Relaxed structures: Pm-3m HoTl(100) on Fm-3m KF(100)

1 cell of HoTl(100) on 1 of KF(100), with [001] along [011]; the film is strained by +0.0% and +0.0% in the plane and +0.1% along its normal. The learned potential PET-MAD placed the film on the substrate, for up to three pairs of terminations. DFT then relaxed up to 6 Å on each side of the interface, with the rest of the substrate held and the rest of the film rigid, and the same atoms of each slab alone.

The interface (7 F, 4 Ho, 7 K and 4 Tl atoms), relaxed in r2SCAN+rVV10:
22
Lattice="3.7311 0 0 0 3.7311 0 0 0 44.8" pbc="T T F"
K 0 0 6.607
F 1.865 1.864 6.629
F 0.004 0.005 9.24
K 1.875 1.873 9.253
K 0 0 11.897
F 1.866 1.866 11.897
F 0 0 14.535
K 1.866 1.866 14.535
K 0 0 17.173
F 1.866 1.866 17.173
K 1.869 1.849 19.788
F 0.003 3.716 19.838
K 0.014 3.691 22.477
F 1.88 1.825 22.858
Ho 1.881 1.822 25.117
Tl 0.017 3.686 27.021
Ho 1.884 1.817 28.967
Tl 0.02 3.681 30.885
Ho 1.886 1.816 32.753
Tl 0.027 3.686 34.696
Ho 1.887 1.816 36.548
Tl 0.021 3.678 38.281

The strained slab of Pm-3m HoTl(100) alone (4 Ho and 4 Tl atoms), relaxed in r2SCAN+rVV10:
8
Lattice="3.7311 0 0 0 3.7311 0 0 0 26.88" pbc="T T F"
Ho 1.892 1.794 6.991
Tl 0.027 3.661 8.691
Ho 1.895 1.798 10.672
Tl 0.032 3.666 12.585
Ho 1.898 1.8 14.453
Tl 0.039 3.67 16.397
Ho 1.899 1.8 18.249
Tl 0.034 3.662 19.981

The interface (7 F, 4 Ho, 7 K and 4 Tl atoms), relaxed in r2SCAN+rVV10:
22
Lattice="3.7311 0 0 0 3.7311 0 0 0 44.8" pbc="T T F"
K 0 0 6.566
F 1.865 1.864 6.588
F 0.004 0.005 9.2
K 1.875 1.873 9.212
K 0 0 11.856
F 1.866 1.866 11.856
F 0 0 14.494
K 1.866 1.866 14.494
K 0 0 17.133
F 1.866 1.866 17.133
F 3.729 0 19.772
K 1.864 1.865 19.765
K 3.729 0.008 22.429
F 1.863 1.873 22.36
Tl 1.862 1.877 25.123
Ho 3.728 0.012 26.871
Tl 1.864 1.879 28.814
Ho 3.728 0.014 30.767
Tl 1.862 1.879 32.635
Ho 3.725 0.012 34.531
Tl 1.861 1.878 36.556
Ho 3.722 0.006 38.312

The strained slab of Pm-3m HoTl(100) alone (4 Ho and 4 Tl atoms), relaxed in r2SCAN+rVV10:
8
Lattice="3.7311 0 0 0 3.7311 0 0 0 26.88" pbc="T T F"
Tl 1.865 1.882 6.855
Ho 3.73 0.017 8.566
Tl 1.867 1.883 10.513
Ho 3.73 0.018 12.443
Tl 1.864 1.883 14.311
Ho 3.727 0.016 16.206
Tl 1.863 1.882 18.231
Ho 3.724 0.01 19.987
